Relaxed surfaces of Fe2V4O13 (P21/c)

Miller indices refer to the conventional cell with roughly a = 8.3 Å, b = 9.4 Å, c = 14.6 Å, beta = 102.0°. A slab's termination, or an adsorbate's site, needn't be the most stable one. Unless it was free, the lattice is the bulk crystal's, which may come from another functional.

A (110) slab with H added as an adsorbate (16 Fe, 1 H, 104 O and 32 V atoms, net moment 0.8 μB), relaxed in r2SCAN+U with the first 42 atoms held:
153
Lattice="12.5949 0 0 2.1216 14.4593 0 0 0 28.8704" pbc="T T F"
O 10.773 8.457 5.931
O 8.978 0.694 6.796
O 9.8 5.745 6.769
O 3.859 7.344 6.995
O 9.992 3.134 7.464
V 10.93 8.656 7.481
O 11.584 0.642 7.578
V 10.036 1.379 7.747
O 11.417 10.362 7.788
O 9.654 12.694 7.876
V 9.55 4.766 7.979
O 3.622 13.905 7.968
O 11.972 7.466 8.149
O 6.422 14.116 8.096
O 9.299 8.555 8.31
O 12.452 12.878 8.412
Fe 14.331 13.552 8.429
O 7.86 4.911 8.497
V 3.381 7.309 8.496
V 11.077 11.922 8.521
Fe 8.169 13.599 8.545
O 1.872 6.517 8.591
O 2.256 11.659 8.694
V 4.916 14.44 8.884
Fe 12.716 5.95 8.968
O 0.809 4.065 9.111
O 3.247 9.015 9.099
O 2.526 1.742 9.218
O 10.737 5.233 9.249
O 6.763 0.695 9.295
Fe 6.483 5.813 9.291
O 4.649 6.361 9.408
O 9.491 1.187 9.482
O 7.271 7.392 9.796
V 2.662 10.495 9.812
V 8.702 8.292 9.907
V 1.924 3.196 10.008
O 7.82 12.508 10.007
O 10.728 11.662 10.158
O 14.541 14.235 10.203
O 4.902 13.617 10.347
V 8.031 0.969 10.381
O 3.189 4.194 10.416
O 8.278 9.801 10.702
O 6.036 4.759 10.843
O 9.823 7.433 10.764
O 13.782 10.128 10.752
O 12.533 6.238 10.883
O 3.771 11.116 10.888
Fe 10.542 5.597 11.159
O 7.671 2.416 11.311
Fe 4.186 5.666 11.282
V 7.837 11.407 11.27
O 2.582 6.781 11.438
O 10.32 14.134 11.388
O 8.718 5.003 11.506
O 1.153 2.741 11.554
O 11.198 3.807 11.727
V 7.36 4.077 11.782
O 12.772 12.984 11.77
V 14.093 13.995 11.796
O 6.307 11.422 11.934
Fe 10.942 12.327 11.949
Fe 4.648 12.535 11.925
V 1.069 6.713 12.15
O 5.187 7.052 12.307
V 13.223 10.001 12.417
O 11.591 1.13 12.491
V 12.248 2.774 12.487
O 11.676 10.601 12.545
O 9.004 11.876 12.46
O 2.861 13.217 12.569
O 13.226 8.28 12.836
O 5.595 13.968 12.941
O 4.014 4.744 12.999
O 10.824 6.234 12.991
O 6.898 4.09 13.369
O 1.107 5.588 13.369
O 1.657 10.808 13.435
O 4.481 2.053 13.527
O 4.378 11.569 13.796
O 8.165 14.2 13.844
V 5.471 7.552 13.873
O 6.129 9.198 13.874
O 10.818 12.906 13.928
V 4.49 0.333 13.951
O 12.53 3.272 14.056
V 4.05 3.619 14.217
Fe 2.578 12.252 14.426
Fe 8.895 12.472 14.412
O 13.523 13.347 14.452
V 10.36 6.244 14.577
O 6.524 6.524 14.635
V 5.739 10.793 14.557
O 7.055 11.804 14.601
O 3.972 7.583 14.81
O 2.539 3.553 14.929
O 9.002 5.321 14.853
O 10.027 7.917 15.05
O 9.506 10.646 14.967
Fe 0.919 4.66 15.078
V 11.991 13.408 15.11
Fe 7.176 4.729 15.198
O 5.183 4.096 15.486
O 11.679 5.576 15.516
O 3.463 13.691 15.454
O 3.922 0.216 15.619
O 9.436 0.577 15.626
O 7.885 2.934 15.653
O 1.936 6.135 15.947
V 9.674 9.354 15.966
O 2.355 11.184 16.036
O 5.286 10.545 16.163
O 9.054 13.084 16.25
V 3.197 7.129 16.353
O 11.971 12.374 16.426
V 9.011 2.049 16.486
V 4.56 14.309 16.534
O 10.419 2.95 16.65
O 8.158 9.137 16.888
O 13.071 3.975 16.953
Fe 11.238 4.55 17.109
O 6.965 5.144 17.137
O 2.586 8.587 17.139
O 10.91 9.644 17.059
O 1.85 1.319 17.254
O 4.308 6.266 17.262
Fe 4.986 4.376 17.397
V 2.326 10.338 17.483
O 4.954 13.131 17.658
O 3.243 3.808 17.783
O 9.811 5.485 17.849
Fe 11.67 11.202 17.839
V 1.725 3.026 17.865
Fe 5.439 11.267 17.9
V 8.695 12.841 17.872
O 7.319 11.884 18.019
O 8.394 1.719 18.075
O 5.75 2.858 18.206
O 13.419 10.644 18.261
V 8.152 5.597 18.378
O 3.63 10.852 18.429
V 7.676 8.963 18.565
O 10.047 11.944 18.562
O 8.391 14.394 18.617
O 6.157 9.621 18.743
V 6.769 1.657 18.888
O 7.7 7.288 18.935
H 9.255 10.621 19.329
O 1.239 2.985 19.366
O 8.871 9.728 19.549
O 7.932 4.626 19.6
O 6.928 1.88 20.435

A (110) slab with H added as an adsorbate (16 Fe, 1 H, 104 O and 32 V atoms, net moment 0.7 μB), relaxed in r2SCAN+U with the first 42 atoms held:
153
Lattice="12.5949 0 0 2.1216 14.4593 0 0 0 28.8704" pbc="T T F"
O 10.773 8.457 5.931
O 8.978 0.694 6.796
O 9.8 5.745 6.769
O 3.859 7.344 6.995
O 9.992 3.134 7.464
V 10.93 8.656 7.481
O 11.584 0.642 7.578
V 10.036 1.379 7.747
O 11.417 10.362 7.788
O 9.654 12.694 7.876
V 9.55 4.766 7.979
O 3.622 13.905 7.968
O 11.972 7.466 8.149
O 6.422 14.116 8.096
O 9.299 8.555 8.31
O 12.452 12.878 8.412
Fe 14.331 13.552 8.429
O 7.86 4.911 8.497
V 3.381 7.309 8.496
V 11.077 11.922 8.521
Fe 8.169 13.599 8.545
O 1.872 6.517 8.591
O 2.256 11.659 8.694
V 4.916 14.44 8.884
Fe 12.716 5.95 8.968
O 0.809 4.065 9.111
O 3.247 9.015 9.099
O 2.526 1.742 9.218
O 10.737 5.233 9.249
O 6.763 0.695 9.295
Fe 6.483 5.813 9.291
O 4.649 6.361 9.408
O 9.491 1.187 9.482
O 7.271 7.392 9.796
V 2.662 10.495 9.812
V 8.702 8.292 9.907
V 1.924 3.196 10.008
O 7.82 12.508 10.007
O 10.728 11.662 10.158
O 14.541 14.235 10.203
O 4.902 13.617 10.347
V 8.031 0.969 10.381
O 3.192 4.193 10.41
O 8.279 9.803 10.7
O 13.781 10.125 10.749
O 6.033 4.758 10.841
O 9.822 7.434 10.766
O 12.532 6.229 10.888
O 3.774 11.112 10.887
Fe 10.545 5.595 11.166
O 7.669 2.414 11.316
Fe 4.184 5.658 11.283
V 7.839 11.407 11.271
O 2.581 6.768 11.447
O 10.32 14.131 11.387
O 8.718 5.002 11.492
O 1.155 2.744 11.556
O 11.191 3.794 11.712
V 7.361 4.079 11.778
O 12.773 12.978 11.763
V 14.095 13.988 11.796
O 6.311 11.416 11.934
Fe 10.942 12.323 11.941
Fe 4.649 12.53 11.922
V 1.066 6.705 12.158
O 5.183 7.034 12.326
V 13.222 9.996 12.414
O 11.591 1.122 12.491
V 12.242 2.768 12.481
O 11.675 10.599 12.544
O 9.005 11.868 12.47
O 2.866 13.21 12.569
O 13.222 8.276 12.833
O 5.595 13.946 12.949
O 4.001 4.722 12.988
O 10.823 6.203 13.005
O 6.906 4.114 13.365
O 1.097 5.589 13.384
O 1.661 10.8 13.428
O 4.462 2.029 13.527
O 4.378 11.549 13.794
V 5.443 7.547 13.891
O 6.122 9.184 13.88
O 10.823 12.893 13.921
O 8.168 14.188 13.853
V 4.488 0.312 13.96
O 12.508 3.27 14.05
V 4.024 3.598 14.207
Fe 2.598 12.229 14.428
Fe 8.886 12.452 14.423
O 13.533 13.328 14.425
V 10.372 6.259 14.599
V 5.742 10.781 14.565
O 7.052 11.807 14.607
O 6.471 6.517 14.686
O 3.924 7.599 14.804
O 2.521 3.551 14.931
O 8.983 5.39 14.909
O 10.116 7.951 15.038
O 9.48 10.666 15.044
Fe 0.882 4.649 15.094
V 12.007 13.371 15.087
Fe 7.181 4.738 15.202
O 5.174 4.063 15.47
O 3.475 13.639 15.492
O 3.927 0.198 15.629
O 9.47 0.544 15.594
O 7.941 2.932 15.574
O 11.655 5.554 15.555
O 1.902 6.14 15.961
V 9.693 9.342 16.006
O 2.329 11.155 16.027
O 5.291 10.536 16.162
V 3.161 7.14 16.348
O 9.079 13.142 16.253
V 9.032 2.027 16.418
O 12.007 12.322 16.397
V 4.581 14.268 16.563
O 10.424 2.9 16.663
O 8.243 9.036 16.908
O 13.088 3.94 16.972
O 10.955 9.636 17.096
Fe 11.235 4.519 17.17
O 6.912 5.022 17.171
O 4.289 6.264 17.237
O 2.561 8.583 17.164
O 1.868 1.287 17.277
Fe 4.971 4.416 17.34
V 2.312 10.343 17.492
O 5.008 13.105 17.68
O 3.292 3.759 17.798
Fe 11.668 11.193 17.829
V 1.749 2.997 17.871
Fe 5.488 11.2 17.934
V 8.748 12.845 17.87
O 8.313 1.691 18.013
O 9.741 5.334 17.951
O 7.393 11.88 17.979
O 5.754 2.716 18.171
O 13.409 10.681 18.29
O 3.617 10.867 18.408
V 8.087 5.475 18.459
O 10.163 12.084 18.516
V 7.664 8.871 18.625
O 8.368 14.43 18.678
V 6.778 1.617 18.848
O 6.133 9.646 18.765
O 7.659 7.117 18.952
O 1.269 2.955 19.373
O 8.717 9.554 19.583
O 7.801 4.487 19.692
O 7.044 1.966 20.531
H 7.243 2.904 20.72

A (110) slab with H added as an adsorbate (16 Fe, 1 H, 104 O and 32 V atoms, net moment 0.6 μB), relaxed in r2SCAN+U with the first 42 atoms held:
153
Lattice="12.5949 0 0 2.1216 14.4593 0 0 0 28.8704" pbc="T T F"
O 10.773 8.457 5.931
O 8.978 0.694 6.796
O 9.8 5.745 6.769
O 3.859 7.344 6.995
O 9.992 3.134 7.464
V 10.93 8.656 7.481
O 11.584 0.642 7.578
V 10.036 1.379 7.747
O 11.417 10.362 7.788
O 9.654 12.694 7.876
V 9.55 4.766 7.979
O 3.622 13.905 7.968
O 11.972 7.466 8.149
O 6.422 14.116 8.096
O 9.299 8.555 8.31
O 12.452 12.878 8.412
Fe 14.331 13.552 8.429
O 7.86 4.911 8.497
V 3.381 7.309 8.496
V 11.077 11.922 8.521
Fe 8.169 13.599 8.545
O 1.872 6.517 8.591
O 2.256 11.659 8.694
V 4.916 14.44 8.884
Fe 12.716 5.95 8.968
O 0.809 4.065 9.111
O 3.247 9.015 9.099
O 2.526 1.742 9.218
O 10.737 5.233 9.249
O 6.763 0.695 9.295
Fe 6.483 5.813 9.291
O 4.649 6.361 9.408
O 9.491 1.187 9.482
O 7.271 7.392 9.796
V 2.662 10.495 9.812
V 8.702 8.292 9.907
V 1.924 3.196 10.008
O 7.82 12.508 10.007
O 10.728 11.662 10.158
O 14.541 14.235 10.203
O 4.902 13.617 10.347
V 8.031 0.969 10.381
O 3.189 4.195 10.417
O 8.279 9.802 10.702
O 6.036 4.761 10.846
O 9.823 7.434 10.764
O 13.783 10.13 10.755
O 12.531 6.241 10.884
O 3.772 11.115 10.888
Fe 10.543 5.597 11.16
O 7.67 2.417 11.309
Fe 4.184 5.669 11.28
V 7.837 11.407 11.27
O 2.58 6.783 11.437
O 10.319 14.134 11.389
O 8.717 5.002 11.503
O 1.154 2.74 11.554
O 11.198 3.808 11.725
V 7.36 4.077 11.781
O 12.772 12.982 11.765
V 14.092 13.994 11.796
O 6.306 11.418 11.93
Fe 10.939 12.326 11.946
Fe 4.651 12.533 11.922
V 1.067 6.716 12.151
O 5.185 7.06 12.305
V 13.223 10.004 12.42
O 11.587 1.129 12.485
V 12.246 2.772 12.485
O 11.673 10.602 12.545
O 9.001 11.876 12.464
O 2.867 13.217 12.568
O 13.226 8.283 12.837
O 5.603 13.967 12.934
O 4.012 4.758 12.999
O 10.82 6.231 12.994
O 6.904 4.088 13.371
O 1.104 5.592 13.37
O 1.653 10.813 13.442
O 4.483 2.062 13.494
O 4.38 11.567 13.804
O 8.168 14.205 13.848
V 4.495 0.346 13.932
V 5.461 7.552 13.874
O 6.125 9.196 13.889
O 10.818 12.903 13.925
O 12.526 3.267 14.054
V 4.045 3.62 14.205
Fe 2.582 12.259 14.416
Fe 8.891 12.47 14.421
O 13.529 13.365 14.432
V 10.363 6.248 14.583
O 6.504 6.518 14.64
V 5.738 10.792 14.57
O 7.05 11.804 14.592
O 3.957 7.589 14.808
O 2.535 3.553 14.92
O 8.992 5.345 14.869
O 9.499 10.641 14.982
Fe 0.911 4.66 15.076
O 10.075 7.925 15.06
V 11.998 13.401 15.097
Fe 7.177 4.725 15.199
O 5.177 4.086 15.477
O 11.669 5.557 15.518
O 3.471 13.698 15.465
O 3.916 0.264 15.601
O 9.428 0.557 15.625
O 7.9 2.934 15.658
O 1.929 6.139 15.955
V 9.71 9.358 15.983
O 2.369 11.195 16.042
O 5.307 10.552 16.188
O 9.011 13.054 16.259
V 3.191 7.135 16.352
O 12.005 12.346 16.397
V 8.998 2.022 16.5
V 4.567 14.346 16.522
O 10.41 2.903 16.708
O 8.231 9.109 16.928
O 13.068 3.976 16.952
Fe 11.227 4.524 17.115
O 6.941 5.119 17.14
O 10.962 9.664 17.061
O 1.841 1.34 17.248
O 2.603 8.599 17.158
O 4.309 6.281 17.263
Fe 4.988 4.364 17.385
V 2.339 10.356 17.487
O 4.995 13.186 17.666
O 3.238 3.832 17.787
Fe 11.679 11.224 17.842
V 1.723 3.045 17.872
O 9.794 5.455 17.858
Fe 5.463 11.356 17.889
V 8.704 12.793 17.894
O 8.344 1.666 18.07
O 7.358 11.742 18.062
O 5.716 2.819 18.181
O 13.436 10.677 18.271
V 8.14 5.561 18.383
O 3.655 10.857 18.432
O 10.149 12.088 18.523
V 7.74 8.941 18.624
O 8.318 14.345 18.606
V 6.715 1.605 18.872
O 7.702 7.249 18.936
O 6.036 9.648 18.934
H 5.294 9.047 19.08
O 1.238 3 19.373
O 7.906 4.585 19.599
O 8.823 9.58 19.565
O 6.866 1.836 20.419

A (110) slab with H added as an adsorbate (16 Fe, 1 H, 104 O and 32 V atoms, net moment 0.7 μB), relaxed in r2SCAN+U with the first 42 atoms held:
153
Lattice="12.5949 0 0 2.1216 14.4593 0 0 0 28.8704" pbc="T T F"
O 10.773 8.457 5.931
O 8.978 0.694 6.796
O 9.8 5.745 6.769
O 3.859 7.344 6.995
O 9.992 3.134 7.464
V 10.93 8.656 7.481
O 11.584 0.642 7.578
V 10.036 1.379 7.747
O 11.417 10.362 7.788
O 9.654 12.694 7.876
V 9.55 4.766 7.979
O 3.622 13.905 7.968
O 11.972 7.466 8.149
O 6.422 14.116 8.096
O 9.299 8.555 8.31
O 12.452 12.878 8.412
Fe 14.331 13.552 8.429
O 7.86 4.911 8.497
V 3.381 7.309 8.496
V 11.077 11.922 8.521
Fe 8.169 13.599 8.545
O 1.872 6.517 8.591
O 2.256 11.659 8.694
V 4.916 14.44 8.884
Fe 12.716 5.95 8.968
O 0.809 4.065 9.111
O 3.247 9.015 9.099
O 2.526 1.742 9.218
O 10.737 5.233 9.249
O 6.763 0.695 9.295
Fe 6.483 5.813 9.291
O 4.649 6.361 9.408
O 9.491 1.187 9.482
O 7.271 7.392 9.796
V 2.662 10.495 9.812
V 8.702 8.292 9.907
V 1.924 3.196 10.008
O 7.82 12.508 10.007
O 10.728 11.662 10.158
O 14.541 14.235 10.203
O 4.902 13.617 10.347
V 8.031 0.969 10.381
O 3.191 4.194 10.408
O 8.281 9.803 10.701
O 6.033 4.756 10.838
O 9.823 7.436 10.766
O 13.782 10.126 10.751
O 12.53 6.237 10.885
O 3.774 11.112 10.887
Fe 10.547 5.599 11.165
O 7.668 2.413 11.318
Fe 4.182 5.666 11.278
V 7.842 11.408 11.272
O 2.579 6.776 11.44
O 10.32 14.131 11.385
O 8.72 5.001 11.484
O 1.156 2.747 11.558
O 11.195 3.801 11.717
V 7.363 4.08 11.773
O 12.773 12.981 11.759
V 14.095 13.991 11.796
O 6.313 11.42 11.935
Fe 10.943 12.323 11.941
Fe 4.651 12.531 11.921
V 1.065 6.711 12.154
O 5.182 7.045 12.314
V 13.226 9.999 12.417
O 11.592 1.128 12.488
V 12.245 2.773 12.484
O 11.68 10.605 12.549
O 9.007 11.873 12.47
O 2.868 13.213 12.565
O 13.225 8.279 12.837
O 5.596 13.955 12.943
O 3.993 4.735 12.984
O 10.822 6.218 13.001
O 6.909 4.121 13.361
O 1.097 5.587 13.372
O 1.666 10.804 13.428
O 4.459 2.043 13.518
O 4.384 11.565 13.795
O 8.166 14.201 13.843
V 5.442 7.561 13.879
O 6.122 9.197 13.871
O 10.824 12.912 13.916
V 4.487 0.326 13.951
O 12.51 3.272 14.055
V 4.021 3.611 14.201
Fe 2.601 12.241 14.422
Fe 8.89 12.473 14.423
O 13.536 13.338 14.413
V 10.373 6.279 14.595
V 5.748 10.793 14.564
O 7.064 11.812 14.608
O 6.471 6.533 14.673
O 3.925 7.616 14.792
O 2.519 3.563 14.93
O 8.981 5.413 14.902
O 10.117 7.972 15.034
O 9.505 10.694 15.046
Fe 0.879 4.66 15.089
V 12.011 13.39 15.079
Fe 7.185 4.755 15.19
O 5.174 4.081 15.455
O 11.658 5.57 15.544
O 3.474 13.66 15.484
O 3.928 0.21 15.62
O 9.488 0.567 15.578
O 7.945 2.954 15.574
O 1.902 6.156 15.944
V 9.703 9.365 16.004
O 2.334 11.175 16.025
O 5.296 10.547 16.16
V 3.161 7.155 16.336
O 9.08 13.175 16.251
V 9.037 2.043 16.412
O 12.008 12.343 16.391
V 4.58 14.286 16.555
O 10.422 2.919 16.682
O 8.244 9.076 16.899
O 13.086 3.962 16.968
O 10.964 9.649 17.099
Fe 11.237 4.544 17.171
O 6.912 5.054 17.158
O 4.289 6.277 17.223
O 2.559 8.599 17.151
O 1.873 1.307 17.268
Fe 4.973 4.428 17.327
V 2.315 10.358 17.487
O 5.005 13.121 17.673
O 3.29 3.784 17.796
Fe 11.672 11.212 17.822
V 1.75 3.017 17.864
O 9.736 5.382 17.927
Fe 5.487 11.222 17.929
V 8.751 12.867 17.867
O 8.312 1.681 18
O 7.398 11.901 17.967
O 5.758 2.718 18.095
O 13.412 10.7 18.285
V 8.087 5.514 18.44
O 3.62 10.879 18.404
O 10.166 12.104 18.507
V 7.669 8.907 18.618
O 8.366 14.442 18.702
V 6.769 1.635 18.82
O 6.137 9.678 18.771
O 7.651 7.152 18.931
O 1.269 2.971 19.365
O 8.727 9.578 19.58
O 7.808 4.527 19.677
O 7.027 2.086 20.472
H 7.272 3.041 20.535

A (110) slab with H added as an adsorbate (16 Fe, 1 H, 104 O and 32 V atoms, net moment 0.8 μB), relaxed in r2SCAN+U with the first 42 atoms held:
153
Lattice="12.5949 0 0 2.1216 14.4593 0 0 0 28.8704" pbc="T T F"
O 10.773 8.457 5.931
O 8.978 0.694 6.796
O 9.8 5.745 6.769
O 3.859 7.344 6.995
O 9.992 3.134 7.464
V 10.93 8.656 7.481
O 11.584 0.642 7.578
V 10.036 1.379 7.747
O 11.417 10.362 7.788
O 9.654 12.694 7.876
V 9.55 4.766 7.979
O 3.622 13.905 7.968
O 11.972 7.466 8.149
O 6.422 14.116 8.096
O 9.299 8.555 8.31
O 12.452 12.878 8.412
Fe 14.331 13.552 8.429
O 7.86 4.911 8.497
V 3.381 7.309 8.496
V 11.077 11.922 8.521
Fe 8.169 13.599 8.545
O 1.872 6.517 8.591
O 2.256 11.659 8.694
V 4.916 14.44 8.884
Fe 12.716 5.95 8.968
O 0.809 4.065 9.111
O 3.247 9.015 9.099
O 2.526 1.742 9.218
O 10.737 5.233 9.249
O 6.763 0.695 9.295
Fe 6.483 5.813 9.291
O 4.649 6.361 9.408
O 9.491 1.187 9.482
O 7.271 7.392 9.796
V 2.662 10.495 9.812
V 8.702 8.292 9.907
V 1.924 3.196 10.008
O 7.82 12.508 10.007
O 10.728 11.662 10.158
O 14.541 14.235 10.203
O 4.902 13.617 10.347
V 8.031 0.969 10.381
O 3.189 4.195 10.411
O 8.283 9.803 10.702
O 13.777 10.124 10.744
O 6.03 4.751 10.832
O 9.824 7.434 10.764
O 12.534 6.23 10.887
O 3.773 11.111 10.888
Fe 10.544 5.595 11.161
O 7.667 2.412 11.32
Fe 4.185 5.666 11.281
V 7.843 11.409 11.273
O 2.584 6.782 11.444
O 10.319 14.132 11.385
O 8.715 5.001 11.48
O 1.154 2.748 11.558
O 11.189 3.792 11.708
V 7.359 4.079 11.767
O 12.772 12.982 11.76
V 14.096 13.989 11.797
O 6.313 11.419 11.936
Fe 10.94 12.324 11.943
Fe 4.65 12.53 11.922
V 1.069 6.711 12.153
O 5.196 7.021 12.345
V 13.22 9.996 12.409
O 11.598 1.125 12.494
V 12.242 2.773 12.482
O 11.675 10.605 12.546
O 9.004 11.876 12.471
O 2.866 13.206 12.565
O 13.214 8.276 12.83
O 5.588 13.961 12.945
O 3.993 4.729 12.988
O 10.814 6.203 12.997
O 6.894 4.123 13.354
O 1.105 5.596 13.38
O 1.665 10.794 13.42
O 4.463 2.047 13.532
O 4.384 11.555 13.791
O 8.158 14.2 13.846
V 5.462 7.542 13.907
O 6.125 9.184 13.887
O 10.822 12.913 13.915
V 4.479 0.327 13.957
O 12.505 3.288 14.05
V 4.027 3.615 14.211
Fe 2.596 12.221 14.422
Fe 8.889 12.483 14.437
O 13.536 13.325 14.414
V 10.362 6.271 14.589
V 5.748 10.787 14.564
O 7.064 11.805 14.608
O 6.501 6.522 14.704
O 3.953 7.581 14.832
O 2.522 3.562 14.931
O 8.992 5.376 14.92
O 10.069 7.964 15.01
O 9.512 10.692 15.03
Fe 0.884 4.665 15.085
V 12.011 13.381 15.081
Fe 7.184 4.721 15.179
O 5.174 4.099 15.476
O 11.663 5.607 15.546
O 3.47 13.633 15.486
O 3.913 0.209 15.624
O 9.493 0.556 15.581
O 7.898 2.921 15.559
O 1.917 6.134 15.97
V 9.697 9.363 15.986
O 2.335 11.139 16.017
O 5.29 10.548 16.159
O 9.076 13.165 16.252
V 9.005 2.028 16.411
V 3.184 7.119 16.373
O 12.008 12.324 16.386
V 4.566 14.275 16.556
O 10.376 2.934 16.665
O 13.048 3.945 16.939
O 8.234 9.098 16.893
Fe 11.216 4.542 17.134
O 10.969 9.624 17.072
O 6.983 5.041 17.216
O 2.587 8.571 17.177
O 1.828 1.285 17.264
O 4.301 6.229 17.266
Fe 4.908 4.342 17.358
V 2.319 10.334 17.486
O 4.996 13.121 17.682
O 3.2 3.776 17.81
Fe 11.669 11.189 17.812
V 1.676 2.988 17.865
O 9.692 5.403 17.929
Fe 5.486 11.229 17.926
V 8.742 12.841 17.874
O 8.307 1.68 17.978
O 7.384 11.862 17.954
O 5.691 2.749 18.069
O 13.411 10.67 18.274
O 3.618 10.876 18.4
V 8.085 5.525 18.457
O 10.164 12.062 18.497
V 7.66 8.933 18.602
O 8.367 14.364 18.715
V 6.726 1.62 18.807
O 6.121 9.662 18.773
O 7.673 7.146 18.899
O 1.166 2.946 19.358
O 8.701 9.596 19.585
O 7.829 4.556 19.841
H 7.538 3.643 20.128
O 6.997 2.112 20.315

A (110) slab (16 Fe, 104 O and 32 V atoms), relaxed in r2SCAN+U with the first 42 atoms held:
152
Lattice="12.5949 0 0 2.1216 14.4593 0 0 0 28.8704" pbc="T T F"
O 10.773 8.457 5.931
O 8.978 0.694 6.796
O 9.8 5.745 6.769
O 3.859 7.344 6.995
O 9.992 3.134 7.464
V 10.93 8.656 7.481
O 11.584 0.642 7.578
V 10.036 1.379 7.747
O 11.417 10.362 7.788
O 9.654 12.694 7.876
V 9.55 4.766 7.979
O 3.622 13.905 7.968
O 11.972 7.466 8.149
O 6.422 14.116 8.096
O 9.299 8.555 8.31
O 12.452 12.878 8.412
Fe 14.331 13.552 8.429
O 7.86 4.911 8.497
V 3.381 7.309 8.496
V 11.077 11.922 8.521
Fe 8.169 13.599 8.545
O 1.872 6.517 8.591
O 2.256 11.659 8.694
V 4.916 14.44 8.884
Fe 12.716 5.95 8.968
O 0.809 4.065 9.111
O 3.247 9.015 9.099
O 2.526 1.742 9.218
O 10.737 5.233 9.249
O 6.763 0.695 9.295
Fe 6.483 5.813 9.291
O 4.649 6.361 9.408
O 9.491 1.187 9.482
O 7.271 7.392 9.796
V 2.662 10.495 9.812
V 8.702 8.292 9.907
V 1.924 3.196 10.008
O 7.82 12.508 10.007
O 10.728 11.662 10.158
O 14.541 14.235 10.203
O 4.902 13.617 10.347
V 8.031 0.969 10.381
O 3.191 4.195 10.414
O 8.278 9.8 10.699
O 13.78 10.125 10.747
O 6.033 4.756 10.839
O 9.824 7.433 10.765
O 12.53 6.238 10.887
O 3.77 11.114 10.889
Fe 10.541 5.597 11.158
O 7.671 2.416 11.314
Fe 4.187 5.664 11.284
V 7.838 11.408 11.271
O 2.582 6.774 11.437
O 10.319 14.132 11.384
O 8.717 5.002 11.499
O 1.155 2.747 11.557
O 11.198 3.809 11.726
V 7.359 4.077 11.779
O 12.773 12.985 11.763
V 14.094 13.995 11.797
O 6.309 11.422 11.933
Fe 10.943 12.324 11.943
Fe 4.647 12.533 11.929
V 1.069 6.714 12.151
O 5.18 7.044 12.309
V 13.224 10.003 12.413
O 11.595 1.136 12.491
V 12.249 2.778 12.49
O 11.675 10.6 12.54
O 9.007 11.871 12.461
O 2.86 13.216 12.569
O 13.231 8.279 12.834
O 5.582 13.964 12.944
O 4.011 4.732 12.992
O 10.808 6.224 12.999
O 6.898 4.096 13.365
O 1.102 5.593 13.374
O 1.655 10.817 13.423
O 4.475 2.044 13.531
O 4.377 11.564 13.797
O 8.157 14.185 13.828
V 5.464 7.544 13.879
O 6.117 9.186 13.878
O 10.826 12.915 13.905
V 4.485 0.321 13.954
O 12.529 3.281 14.059
V 4.043 3.609 14.214
Fe 2.59 12.248 14.437
Fe 8.89 12.46 14.422
O 13.523 13.36 14.435
V 10.348 6.243 14.585
O 6.517 6.511 14.637
V 5.739 10.787 14.569
O 7.06 11.799 14.602
O 3.966 7.573 14.815
O 2.531 3.549 14.929
O 8.995 5.311 14.866
O 10.025 7.902 15.048
O 9.513 10.65 14.975
Fe 0.926 4.661 15.083
V 11.994 13.373 15.097
Fe 7.17 4.72 15.206
O 5.177 4.085 15.478
O 11.676 5.572 15.528
O 3.467 13.664 15.48
O 3.928 0.201 15.621
O 7.88 2.883 15.598
O 9.433 0.519 15.675
O 1.928 6.128 15.954
V 9.676 9.354 15.979
O 2.334 11.161 16.017
O 5.292 10.55 16.164
O 9.105 13.118 16.209
V 3.195 7.124 16.362
O 12.013 12.27 16.359
V 9.005 2.031 16.458
O 10.434 2.933 16.561
V 4.574 14.288 16.556
O 8.216 9.143 16.88
O 13.058 3.963 16.956
Fe 11.224 4.51 17.073
O 6.972 5.084 17.115
O 10.946 9.624 17.063
O 2.594 8.579 17.151
O 1.862 1.306 17.268
O 4.307 6.253 17.26
Fe 4.992 4.368 17.397
V 2.321 10.34 17.482
O 4.983 13.126 17.675
O 3.241 3.801 17.774
Fe 11.662 11.176 17.818
V 8.756 12.857 17.846
V 1.73 3.012 17.869
O 9.848 5.407 17.872
Fe 5.499 11.232 17.938
O 7.38 11.904 17.954
O 8.409 1.777 18.055
O 5.736 2.854 18.217
O 13.409 10.661 18.269
V 8.157 5.555 18.385
O 3.615 10.879 18.397
O 10.179 12.081 18.489
V 7.673 8.946 18.615
O 8.419 14.417 18.58
O 6.126 9.682 18.787
V 6.78 1.666 18.886
O 7.716 7.19 18.891
O 1.254 2.981 19.371
O 7.904 4.583 19.6
O 8.733 9.626 19.567
O 6.937 1.87 20.435
